Relaxed structures from a DFT study of Y in place of Al at the 180° domain wall on (21-30) in wurtzite AlN

They can include metastable forms and reference structures, such as a clean host or a free molecule. Learned potentials proposed many of the starting structures, and made any amorphous part.

The defect with the wall at one place (Al107N108Y), relaxed in r2SCAN+rVV10:
216
Lattice="9.8285 0 0 0 8.3758 0 -0.0001 2.9919 28.0527" pbc="T T T"
N 2.594 0.245 0.376
N 7.508 0.245 0.377
Al 4.517 0.255 0.382
Al 9.431 0.256 0.381
N 0.137 2.024 0.719
Al 2.061 2.012 0.723
N 5.05 2.024 0.721
Al 6.974 2.012 0.724
N 2.593 5.638 1.413
Al 4.52 5.639 1.422
N 7.506 5.637 1.414
Al 9.434 5.64 1.419
N 0.151 7.423 1.736
Al 2.045 7.418 1.73
N 5.065 7.423 1.739
Al 6.959 7.418 1.731
N 2.607 2.642 2.428
Al 4.503 2.639 2.424
N 7.521 2.642 2.428
Al 9.418 2.639 2.42
N 0.151 4.428 2.764
Al 2.049 4.433 2.764
N 5.065 4.428 2.772
Al 6.962 4.433 2.765
N 2.606 8.024 3.458
Al 4.506 8.025 3.464
N 7.519 8.024 3.458
Al 9.42 8.025 3.46
N 0.149 1.44 3.797
Al 2.051 1.44 3.803
N 5.063 1.442 3.805
Al 6.965 1.44 3.804
N 2.608 5.032 4.49
Al 4.508 5.03 4.496
N 7.52 5.032 4.491
Al 9.422 5.031 4.483
N 0.15 6.823 4.83
Al 2.053 6.824 4.833
N 5.064 6.824 4.838
Al 6.967 6.825 4.834
N 2.609 2.039 5.526
Al 4.51 2.039 5.529
N 7.522 2.04 5.526
Al 9.425 2.039 5.518
N 0.153 3.832 5.846
Al 2.056 3.834 5.864
N 5.066 3.832 5.871
Al 6.965 3.834 5.865
N 2.61 7.423 6.559
Al 4.511 7.423 6.563
N 7.523 7.425 6.56
Al 9.426 7.422 6.554
N 0.154 0.838 6.89
Al 2.055 0.841 6.902
N 5.067 0.842 6.908
Al 6.97 0.842 6.904
N 2.617 4.434 7.586
Al 4.516 4.433 7.597
N 7.521 4.435 7.588
Al 9.424 4.435 7.557
N 0.154 6.217 7.923
Al 2.056 6.223 7.934
N 5.067 6.228 7.943
Al 6.966 6.227 7.935
N 2.611 1.439 8.628
Al 4.512 1.441 8.633
N 7.529 1.441 8.629
Al 9.434 1.438 8.61
N 0.158 3.244 8.905
Al 2.059 3.236 8.957
N 5.073 3.233 8.979
Al 6.97 3.234 8.964
Al 9.425 6.804 9.649
N 2.615 6.82 9.662
Al 4.51 6.823 9.672
N 7.527 6.825 9.662
N 0.161 8.576 9.96
Al 2.058 8.609 10.006
N 5.073 8.617 10.014
Al 6.966 8.617 10.006
Al 9.433 3.846 10.615
N 2.64 3.845 10.679
Al 4.524 3.847 10.709
N 7.533 3.845 10.694
N 0.141 5.625 11.039
Al 2.073 5.618 11.028
N 5.056 5.629 11.037
Al 6.982 5.632 11.028
Al 9.44 9.218 11.639
N 2.626 9.211 11.71
Al 4.539 9.239 11.731
N 7.512 9.235 11.714
N 0.217 2.566 11.794
Al 2.105 2.612 12.014
N 5.084 2.645 12.088
Al 6.986 2.631 12.05
N 2.169 6.234 12.839
Al 0.243 6.325 12.842
Al 5.146 6.257 12.84
N 7.057 6.267 12.827
Al 2.696 8.01 13.192
N 4.616 8.021 13.2
Al 7.617 8.028 13.193
N 9.548 8.099 13.182
N 2.277 3.219 13.831
Al 5.154 3.245 13.898
N 7.185 3.246 13.903
Y 9.806 3.222 13.859
Al 2.731 5.018 14.196
N 4.641 5.043 14.221
Al 7.564 5.139 14.245
N 9.433 5.326 14.273
N 2.147 8.615 14.917
Al 5.153 8.602 14.916
N 7.04 8.585 14.921
Al 0.242 8.566 14.972
Al 2.725 2.037 15.243
N 4.64 2.034 15.272
Al 7.557 1.976 15.358
N 9.422 1.848 15.503
N 2.154 5.617 15.942
Al 5.139 5.635 15.978
N 7.028 5.636 15.994
Al 0.248 5.664 15.996
Al 2.696 7.42 16.309
N 4.591 7.427 16.313
Al 7.617 7.418 16.332
N 9.515 7.41 16.374
N 2.149 2.623 16.989
Al 5.137 2.637 17.022
N 7.026 2.638 17.046
Al 0.241 2.593 17.075
Al 2.687 4.425 17.338
N 4.586 4.431 17.348
N 9.515 4.412 17.341
Al 7.606 4.427 17.352
N 2.142 8.017 18.039
Al 5.15 8.021 18.041
N 7.052 8.026 18.048
Al 0.239 8.025 18.073
Al 2.696 9.809 18.386
N 4.592 9.811 18.392
Al 7.611 9.814 18.413
N 9.512 9.805 18.459
Al 0.236 5.024 19.078
N 2.137 5.025 19.067
Al 5.153 5.028 19.073
N 7.057 5.029 19.077
Al 2.696 6.819 19.418
N 4.599 6.821 19.418
Al 7.61 6.822 19.425
N 9.512 6.814 19.434
Al 0.245 10.412 20.149
N 2.146 10.414 20.115
Al 5.15 10.413 20.116
N 7.05 10.414 20.128
Al 2.698 3.833 20.451
N 4.599 3.833 20.452
Al 7.611 3.832 20.459
N 9.513 3.832 20.462
N 2.144 7.421 21.143
Al 5.155 7.421 21.144
N 7.057 7.423 21.148
Al 0.241 7.419 21.154
Al 2.7 9.214 21.491
N 4.6 9.213 21.492
Al 7.612 9.215 21.499
N 9.515 9.21 21.511
Al 0.242 4.432 22.183
N 2.145 4.432 22.176
Al 5.156 4.431 22.177
N 7.058 4.432 22.181
Al 2.701 6.224 22.522
N 4.602 6.223 22.521
Al 7.614 6.224 22.525
N 9.516 6.223 22.529
Al 0.244 9.813 23.226
N 2.147 9.816 23.216
Al 5.157 9.814 23.216
N 7.059 9.816 23.22
Al 2.703 3.234 23.552
N 4.603 3.234 23.554
Al 7.616 3.234 23.555
N 9.518 3.234 23.558
Al 0.246 6.824 24.248
N 2.147 6.822 24.245
Al 5.16 6.824 24.244
N 7.061 6.823 24.247
Al 2.705 8.614 24.587
N 4.605 8.615 24.591
Al 7.619 8.614 24.59
N 9.519 8.614 24.597
Al 0.248 3.832 25.284
N 2.146 3.836 25.276
Al 5.162 3.831 25.282
N 7.059 3.837 25.278
Al 2.707 5.625 25.625
N 4.603 5.622 25.62
Al 7.621 5.625 25.626
N 9.517 5.622 25.622
Al 0.252 9.222 26.321
N 2.145 9.217 26.311
Al 5.166 9.222 26.318
N 7.059 9.217 26.312
Al 2.691 11.001 26.626
N 4.618 11.003 26.634
Al 7.604 11.001 26.627
N 9.532 11.003 26.635
N 2.16 6.24 27.328
N 7.074 6.24 27.329
Al 0.236 6.252 27.325
Al 5.15 6.252 27.325
Al 2.694 8.009 27.666
N 4.617 8.019 27.672
Al 7.607 8.008 27.667
N 9.53 8.019 27.672

The defect with the wall at one place (Al107N108Y), relaxed in r2SCAN+rVV10:
216
Lattice="9.8285 0 0 0 8.3758 0 -0.0001 2.9919 28.0527" pbc="T T T"
N 2.594 0.245 0.377
N 7.508 0.245 0.377
Al 4.517 0.256 0.382
Al 9.431 0.256 0.382
N 0.137 2.024 0.719
Al 2.061 2.012 0.724
N 5.05 2.024 0.721
Al 6.974 2.012 0.724
N 2.593 5.638 1.413
Al 4.52 5.64 1.422
N 7.506 5.638 1.413
Al 9.434 5.64 1.419
N 0.151 7.423 1.737
Al 2.045 7.418 1.73
N 5.065 7.424 1.74
Al 6.958 7.418 1.73
N 2.607 2.642 2.428
Al 4.503 2.64 2.424
N 7.521 2.642 2.428
Al 9.417 2.64 2.42
N 0.151 4.428 2.764
Al 2.048 4.434 2.764
N 5.064 4.428 2.772
Al 6.961 4.434 2.764
N 2.605 8.025 3.458
Al 4.505 8.026 3.464
N 7.519 8.025 3.458
Al 9.419 8.026 3.46
N 0.148 1.441 3.798
Al 2.05 1.44 3.804
N 5.062 1.442 3.804
Al 6.964 1.441 3.804
N 2.607 5.033 4.489
Al 4.507 5.032 4.495
N 7.519 5.033 4.489
Al 9.421 5.032 4.483
N 0.149 6.824 4.83
Al 2.052 6.826 4.834
N 5.063 6.826 4.838
Al 6.966 6.827 4.834
N 2.608 2.04 5.526
Al 4.509 2.04 5.528
N 7.521 2.041 5.526
Al 9.424 2.04 5.518
N 0.152 3.833 5.845
Al 2.054 3.835 5.863
N 5.064 3.834 5.869
Al 6.964 3.835 5.863
N 2.608 7.425 6.561
Al 4.509 7.426 6.562
N 7.522 7.427 6.558
Al 9.425 7.424 6.554
N 0.152 0.84 6.891
Al 2.054 0.843 6.903
N 5.066 0.844 6.909
Al 6.968 0.844 6.904
N 2.616 4.435 7.584
Al 4.513 4.434 7.594
N 7.519 4.436 7.584
Al 9.421 4.436 7.555
N 0.152 6.216 7.923
Al 2.056 6.223 7.937
N 5.064 6.229 7.941
Al 6.965 6.229 7.933
N 2.609 1.443 8.631
Al 4.512 1.443 8.634
N 7.528 1.444 8.63
Al 9.434 1.44 8.614
N 0.156 3.248 8.904
Al 2.057 3.242 8.959
N 5.071 3.238 8.976
Al 6.968 3.238 8.962
Al 9.425 6.806 9.644
N 2.608 6.817 9.666
Al 4.507 6.827 9.666
N 7.522 6.824 9.656
N 0.155 8.578 9.962
Al 2.055 8.609 10.001
N 5.069 8.621 10.015
Al 6.967 8.617 10.001
Al 9.431 3.842 10.615
Al 4.523 3.845 10.705
N 7.528 3.849 10.689
N 2.635 3.853 10.679
N 5.066 5.635 11.05
Al 6.958 5.639 11.04
N 0.145 5.632 11.066
Al 2.054 5.63 11.066
N 2.633 9.199 11.728
Al 4.516 9.226 11.749
N 7.528 9.224 11.733
Al 9.431 9.199 11.664
N 0.213 2.558 11.788
Al 2.105 2.616 12.008
Al 6.987 2.635 12.042
N 5.08 2.642 12.08
N 7.463 6.277 12.74
N 2.607 6.242 12.778
Al 4.534 6.263 12.764
Al 9.392 6.343 12.762
Al 2.068 8.023 13.114
N 5.04 8.04 13.123
Al 6.957 8.04 13.111
N 0.141 8.095 13.111
N 2.276 3.215 13.828
Al 5.161 3.245 13.891
N 7.182 3.241 13.896
Y 9.811 3.226 13.854
Al 2.726 4.998 14.226
N 4.67 5.034 14.233
Al 7.539 5.122 14.261
N 9.444 5.308 14.3
N 2.166 8.614 14.935
Al 5.131 8.61 14.945
N 7.046 8.585 14.942
Al 0.232 8.565 14.993
Al 2.728 2.029 15.24
N 4.637 2.039 15.27
Al 7.562 1.969 15.353
N 9.425 1.85 15.498
N 2.157 5.615 15.948
Al 5.145 5.633 15.976
N 7.029 5.639 15.999
Al 0.253 5.661 16
Al 2.699 7.418 16.307
N 4.589 7.421 16.316
Al 7.621 7.419 16.328
N 9.518 7.405 16.38
N 2.152 2.623 16.988
Al 5.141 2.639 17.022
N 7.029 2.638 17.042
Al 0.244 2.593 17.074
Al 2.692 4.421 17.344
N 9.519 4.41 17.347
N 4.589 4.431 17.35
Al 7.611 4.426 17.355
N 2.145 8.014 18.041
Al 5.154 8.019 18.044
N 7.055 8.023 18.049
Al 0.242 8.024 18.077
Al 2.698 9.807 18.385
N 4.595 9.809 18.39
Al 7.613 9.812 18.411
N 9.514 9.804 18.458
Al 0.238 5.022 19.081
N 2.14 5.024 19.07
Al 5.156 5.027 19.075
N 7.059 5.028 19.079
Al 2.699 6.818 19.419
N 4.601 6.819 19.42
Al 7.613 6.821 19.426
N 9.514 6.813 19.437
Al 0.247 10.411 20.148
N 2.149 10.412 20.115
Al 5.153 10.411 20.116
N 7.052 10.413 20.127
Al 2.7 3.831 20.453
N 4.601 3.831 20.453
Al 7.613 3.83 20.46
N 9.515 3.83 20.465
N 2.146 7.42 21.145
Al 5.157 7.42 21.145
N 7.059 7.421 21.149
Al 0.243 7.418 21.155
Al 2.702 9.213 21.492
N 4.602 9.212 21.492
Al 7.614 9.214 21.499
N 9.517 9.209 21.511
Al 0.244 4.431 22.184
N 2.146 4.431 22.177
Al 5.158 4.429 22.178
N 7.059 4.431 22.181
Al 2.702 6.223 22.523
N 4.604 6.222 22.522
Al 7.616 6.223 22.526
N 9.517 6.221 22.53
Al 0.245 9.813 23.226
N 2.148 9.815 23.216
Al 5.158 9.814 23.216
N 7.06 9.816 23.22
Al 2.704 3.233 23.553
N 4.604 3.233 23.555
Al 7.618 3.233 23.555
N 9.519 3.232 23.559
Al 0.247 6.823 24.248
N 2.149 6.822 24.246
Al 5.161 6.823 24.244
N 7.062 6.822 24.248
Al 2.707 8.613 24.587
N 4.606 8.614 24.592
Al 7.62 8.613 24.589
N 9.52 8.614 24.598
Al 0.249 3.831 25.285
N 2.147 3.836 25.277
Al 5.163 3.831 25.282
N 7.06 3.836 25.278
Al 2.708 5.624 25.625
N 4.604 5.622 25.621
Al 7.622 5.624 25.627
N 9.518 5.622 25.623
Al 0.253 9.222 26.321
N 2.146 9.217 26.311
Al 5.166 9.222 26.318
N 7.059 9.217 26.312
Al 2.692 11.001 26.627
N 4.619 11.003 26.635
Al 7.605 11.001 26.627
N 9.533 11.003 26.636
N 2.161 6.24 27.328
N 7.074 6.24 27.329
Al 0.237 6.252 27.325
Al 5.15 6.252 27.325
Al 2.695 8.009 27.666
N 4.617 8.019 27.672
Al 7.607 8.008 27.666
N 9.531 8.019 27.672

The defect with the wall at one place (Al107N108Y), relaxed in r2SCAN+rVV10:
216
Lattice="9.8285 0 0 0 8.3758 0 -0.0001 2.9919 28.0527" pbc="T T T"
N 2.598 0.245 0.378
N 7.511 0.245 0.378
Al 4.521 0.256 0.384
Al 9.434 0.256 0.383
N 0.14 2.024 0.721
Al 2.064 2.012 0.725
N 5.054 2.025 0.722
Al 6.977 2.012 0.725
N 2.596 5.638 1.414
Al 4.523 5.64 1.423
N 7.509 5.638 1.415
Al 9.436 5.64 1.42
N 0.154 7.423 1.738
Al 2.048 7.418 1.732
N 5.068 7.424 1.741
Al 6.961 7.418 1.733
N 2.61 2.643 2.429
Al 4.506 2.64 2.425
N 7.523 2.642 2.429
Al 9.42 2.64 2.422
N 0.153 4.429 2.766
Al 2.051 4.434 2.764
N 5.067 4.429 2.773
Al 6.964 4.434 2.766
N 2.607 8.025 3.459
Al 4.508 8.026 3.465
N 7.521 8.025 3.461
Al 9.422 8.026 3.462
N 0.151 1.441 3.799
Al 2.052 1.441 3.804
N 5.065 1.442 3.805
Al 6.966 1.441 3.806
N 2.61 5.034 4.489
Al 4.509 5.032 4.495
N 7.521 5.032 4.493
Al 9.422 5.033 4.485
N 0.151 6.824 4.832
Al 2.054 6.826 4.834
N 5.066 6.826 4.839
Al 6.968 6.826 4.837
N 2.61 2.042 5.526
Al 4.511 2.041 5.528
N 7.523 2.041 5.528
Al 9.425 2.04 5.519
N 0.153 3.834 5.848
Al 2.055 3.836 5.862
N 5.067 3.834 5.869
Al 6.966 3.835 5.868
N 2.61 7.427 6.56
Al 4.512 7.426 6.564
N 7.523 7.425 6.564
Al 9.426 7.425 6.556
N 0.154 0.841 6.891
Al 2.055 0.844 6.902
N 5.067 0.844 6.908
Al 6.969 0.844 6.907
N 2.617 4.438 7.581
Al 4.516 4.435 7.592
N 7.52 4.435 7.592
Al 9.421 4.437 7.558
N 0.154 6.218 7.925
Al 2.057 6.226 7.934
N 5.068 6.229 7.943
Al 6.968 6.227 7.942
N 2.609 1.447 8.63
Al 4.512 1.444 8.632
N 7.529 1.442 8.632
Al 9.432 1.44 8.613
N 0.153 3.248 8.908
Al 2.054 3.247 8.953
N 5.074 3.237 8.972
Al 6.972 3.235 8.975
Al 9.426 6.807 9.649
N 2.613 6.824 9.66
Al 4.516 6.827 9.669
N 7.524 6.82 9.671
N 0.153 8.582 9.963
Al 2.054 8.613 9.997
N 5.071 8.622 10.009
Al 6.968 8.619 10.007
Al 9.425 3.838 10.622
N 7.516 3.829 10.713
N 2.639 3.866 10.665
Al 4.528 3.854 10.689
Al 2.055 5.64 11.046
N 0.146 5.631 11.063
N 5.078 5.64 11.057
Al 6.976 5.629 11.058
N 2.638 9.203 11.724
Al 4.522 9.209 11.742
N 7.513 9.222 11.74
Al 9.419 9.207 11.663
N 0.245 2.559 11.792
Al 2.11 2.621 11.981
N 5.027 2.644 12.089
Al 6.936 2.635 12.113
N 7.516 6.222 12.801
N 2.631 6.268 12.761
Al 4.514 6.255 12.78
Al 9.417 6.316 12.793
Al 2.056 8.043 13.102
N 5.057 8.03 13.118
Al 6.98 8.02 13.12
N 0.126 8.102 13.102
Y 9.684 3.238 13.828
N 2.482 3.256 13.807
Al 4.502 3.259 13.814
N 7.389 3.21 13.862
N 4.99 5.046 14.171
Al 6.934 5.009 14.17
Al 2.134 5.137 14.184
N 0.233 5.332 14.218
N 2.152 8.6 14.936
Al 5.14 8.627 14.932
N 7.055 8.59 14.941
Al 0.223 8.555 14.987
Al 2.677 1.999 15.301
N 4.583 2.031 15.274
Al 7.574 1.976 15.33
N 9.466 1.852 15.499
N 2.218 5.641 16.024
Al 5.121 5.639 15.995
N 7.048 5.621 15.976
Al 0.285 5.675 16.041
Al 2.722 7.431 16.326
N 4.606 7.437 16.313
Al 7.613 7.399 16.311
N 9.507 7.4 16.374
N 2.144 2.63 17.015
Al 5.149 2.635 17.001
N 7.037 2.63 17.025
Al 0.242 2.595 17.082
Al 7.614 4.424 17.333
N 9.523 4.412 17.344
Al 2.715 4.421 17.365
N 4.606 4.422 17.356
N 2.146 8.025 18.049
Al 5.166 8.024 18.045
N 7.063 8.016 18.043
Al 0.24 8.027 18.074
Al 2.705 9.81 18.402
N 4.603 9.813 18.388
Al 7.613 9.808 18.402
N 9.513 9.803 18.461
Al 0.244 5.021 19.085
N 2.146 5.023 19.084
Al 5.169 5.024 19.078
N 7.07 5.023 19.072
Al 2.703 6.819 19.423
N 4.607 6.819 19.417
Al 7.619 6.818 19.421
N 9.521 6.812 19.435
N 2.153 10.414 20.125
Al 5.16 10.412 20.115
N 7.058 10.411 20.123
Al 0.25 10.41 20.151
Al 2.706 3.832 20.462
N 4.608 3.831 20.456
Al 7.618 3.828 20.456
N 9.52 3.829 20.466
N 2.151 7.42 21.148
Al 5.163 7.419 21.144
N 7.064 7.419 21.146
Al 0.248 7.417 21.156
Al 2.708 9.212 21.497
N 4.608 9.212 21.492
Al 7.618 9.212 21.496
N 9.521 9.208 21.513
Al 0.249 4.43 22.187
N 2.151 4.431 22.184
Al 5.164 4.429 22.18
N 7.065 4.43 22.18
Al 2.707 6.223 22.526
N 4.609 6.222 22.522
Al 7.62 6.222 22.524
N 9.522 6.221 22.53
Al 0.25 9.812 23.228
N 2.153 9.815 23.22
Al 5.163 9.813 23.216
N 7.065 9.814 23.219
Al 2.709 3.233 23.557
N 4.609 3.232 23.557
Al 7.622 3.232 23.555
N 9.523 3.232 23.561
Al 0.251 6.823 24.249
N 2.153 6.822 24.248
Al 5.165 6.823 24.245
N 7.067 6.821 24.247
Al 2.711 8.613 24.59
N 4.611 8.614 24.593
Al 7.624 8.613 24.59
N 9.524 8.613 24.599
Al 0.253 3.831 25.286
N 2.15 3.836 25.279
Al 5.167 3.83 25.284
N 7.064 3.836 25.278
Al 2.712 5.624 25.627
N 4.608 5.622 25.622
Al 7.626 5.624 25.627
N 9.522 5.621 25.624
Al 0.256 9.221 26.323
N 2.15 9.216 26.313
Al 5.17 9.222 26.32
N 7.063 9.216 26.312
Al 2.695 11.001 26.629
N 4.623 11.003 26.636
Al 7.609 11 26.628
N 9.536 11.002 26.637
N 2.164 6.24 27.329
N 7.077 6.239 27.329
Al 0.24 6.252 27.326
Al 5.154 6.252 27.326
Al 2.698 8.008 27.668
N 4.621 8.019 27.674
Al 7.61 8.008 27.668
N 9.534 8.019 27.674

The defect with the wall at one place (Al107N108Y), relaxed in r2SCAN+rVV10:
216
Lattice="9.8285 0 0 0 8.3758 0 -0.0001 2.9919 28.0527" pbc="T T T"
N 2.598 0.245 0.379
N 7.511 0.244 0.378
Al 4.521 0.256 0.385
Al 9.435 0.256 0.383
N 0.14 2.025 0.721
Al 2.063 2.012 0.726
N 5.054 2.025 0.723
Al 6.978 2.012 0.725
N 2.595 5.638 1.415
Al 4.522 5.64 1.424
N 7.508 5.637 1.415
Al 9.435 5.64 1.421
N 0.152 7.424 1.739
Al 2.046 7.418 1.732
N 5.067 7.424 1.742
Al 6.96 7.418 1.732
N 2.607 2.642 2.43
Al 4.503 2.64 2.425
N 7.521 2.642 2.43
Al 9.418 2.64 2.422
N 0.15 4.428 2.767
Al 2.048 4.434 2.765
N 5.064 4.428 2.774
Al 6.961 4.433 2.766
N 2.603 8.025 3.46
Al 4.504 8.026 3.466
N 7.517 8.024 3.46
Al 9.418 8.026 3.462
N 0.146 1.441 3.8
Al 2.048 1.44 3.805
N 5.06 1.442 3.806
Al 6.962 1.44 3.806
N 2.604 5.032 4.491
Al 4.504 5.031 4.497
N 7.516 5.032 4.493
Al 9.417 5.032 4.487
N 0.145 6.824 4.833
Al 2.049 6.825 4.835
N 5.06 6.825 4.839
Al 6.962 6.825 4.837
N 2.603 2.04 5.528
Al 4.504 2.039 5.529
N 7.516 2.04 5.529
Al 9.418 2.039 5.521
N 0.146 3.833 5.851
Al 2.048 3.835 5.865
N 5.059 3.833 5.87
Al 6.959 3.834 5.868
N 2.602 7.425 6.561
Al 4.503 7.425 6.564
N 7.515 7.425 6.563
Al 9.418 7.424 6.556
N 0.145 0.84 6.894
Al 2.047 0.842 6.904
N 5.058 0.843 6.909
Al 6.96 0.842 6.907
N 2.606 4.435 7.585
Al 4.505 4.433 7.593
N 7.511 4.434 7.591
Al 9.413 4.435 7.562
N 0.143 6.218 7.926
Al 2.047 6.224 7.935
N 5.057 6.226 7.942
Al 6.958 6.226 7.939
N 2.598 1.444 8.632
Al 4.501 1.442 8.634
N 7.516 1.441 8.632
Al 9.421 1.439 8.615
N 0.141 3.244 8.916
Al 2.042 3.243 8.96
N 5.06 3.236 8.974
Al 6.959 3.235 8.97
Al 9.414 6.809 9.649
N 2.601 6.822 9.66
Al 4.503 6.824 9.667
N 7.513 6.821 9.667
N 0.141 8.585 9.97
Al 2.043 8.611 10.004
N 5.059 8.618 10.011
Al 6.958 8.617 10.008
Al 9.415 3.835 10.63
Al 4.502 3.85 10.692
N 7.503 3.832 10.706
N 2.615 3.859 10.676
Al 2.041 5.638 11.047
N 0.132 5.632 11.058
N 5.064 5.637 11.056
Al 6.963 5.632 11.052
N 2.616 9.194 11.731
Al 4.503 9.205 11.738
N 7.502 9.224 11.739
Al 9.412 9.209 11.669
N 0.222 2.569 11.827
Al 2.087 2.618 12.011
N 4.994 2.639 12.085
Al 6.896 2.634 12.076
Al 4.497 6.247 12.776
N 7.507 6.229 12.791
N 2.613 6.26 12.76
Al 9.415 6.303 12.786
Al 2.036 8.039 13.133
N 5.072 8.029 13.134
Al 6.965 8.03 13.141
N 0.131 8.096 13.121
N 2.502 3.233 13.835
Al 4.462 3.24 13.84
N 7.317 3.23 13.83
Y 9.539 3.234 13.852
Al 6.893 5.035 14.147
N 4.96 5.048 14.173
Al 2.121 5.11 14.178
N 0.222 5.308 14.209
N 2.615 8.588 14.853
Al 4.522 8.621 14.852
N 7.495 8.623 14.867
Al 9.436 8.579 14.907
N 4.97 2.035 15.23
Al 6.897 2.007 15.21
Al 2.121 1.972 15.28
N 0.232 1.845 15.431
N 2.216 5.634 16.019
Al 5.124 5.64 15.995
N 7.046 5.612 15.96
Al 0.29 5.684 16.028
Al 2.723 7.406 16.347
N 4.641 7.423 16.335
Al 7.587 7.38 16.334
N 9.503 7.392 16.381
Al 5.126 2.643 17.045
N 7.057 2.627 17.009
Al 0.296 2.611 17.111
N 2.226 2.65 17.069
Al 7.628 4.411 17.317
N 9.537 4.412 17.334
Al 2.738 4.432 17.373
N 4.623 4.435 17.365
N 2.157 8.031 18.048
Al 5.181 8.022 18.048
N 7.07 8.02 18.046
Al 0.253 8.032 18.054
Al 2.732 9.811 18.416
N 4.622 9.805 18.408
Al 7.625 9.816 18.381
N 9.523 9.808 18.444
Al 0.255 5.029 19.08
N 2.157 5.033 19.088
Al 5.186 5.033 19.084
N 7.087 5.025 19.062
Al 2.714 6.824 19.428
N 4.617 6.822 19.424
Al 7.635 6.82 19.42
N 9.535 6.821 19.429
Al 0.259 10.411 20.146
N 2.162 10.414 20.132
Al 5.179 10.414 20.125
N 7.075 10.413 20.114
Al 2.716 3.834 20.462
N 4.62 3.833 20.456
Al 7.631 3.831 20.45
N 9.533 3.832 20.46
Al 5.173 7.422 21.148
N 7.075 7.421 21.144
Al 0.258 7.421 21.152
N 2.161 7.425 21.151
Al 2.718 9.216 21.502
N 4.619 9.214 21.497
Al 7.629 9.215 21.492
N 9.53 9.211 21.509
Al 0.258 4.432 22.184
N 2.16 4.433 22.184
Al 5.173 4.431 22.181
N 7.075 4.431 22.176
Al 2.716 6.225 22.527
N 4.617 6.224 22.524
Al 7.629 6.224 22.523
N 9.531 6.223 22.527
Al 0.257 9.814 23.226
N 2.16 9.817 23.223
Al 5.172 9.815 23.22
N 7.074 9.816 23.216
Al 2.716 3.235 23.558
N 4.617 3.234 23.557
Al 7.63 3.234 23.553
N 9.531 3.234 23.558
Al 0.257 6.824 24.248
N 2.159 6.823 24.249
Al 5.172 6.824 24.246
N 7.073 6.822 24.246
Al 2.716 8.614 24.592
N 4.617 8.615 24.594
Al 7.63 8.614 24.588
N 9.53 8.615 24.598
Al 0.257 3.832 25.285
N 2.155 3.837 25.28
Al 5.172 3.832 25.285
N 7.069 3.837 25.277
Al 2.716 5.625 25.628
N 4.613 5.623 25.622
Al 7.63 5.625 25.627
N 9.527 5.623 25.623
Al 0.259 9.223 26.323
N 2.153 9.217 26.314
Al 5.174 9.223 26.321
N 7.067 9.217 26.311
Al 2.698 11.001 26.629
N 4.626 11.004 26.637
Al 7.612 11.001 26.627
N 9.539 11.004 26.637
N 2.166 6.24 27.33
N 7.08 6.239 27.329
Al 0.242 6.253 27.326
Al 5.156 6.253 27.327
Al 2.699 8.009 27.669
N 4.623 8.02 27.675
Al 7.612 8.008 27.667
N 9.535 8.02 27.674
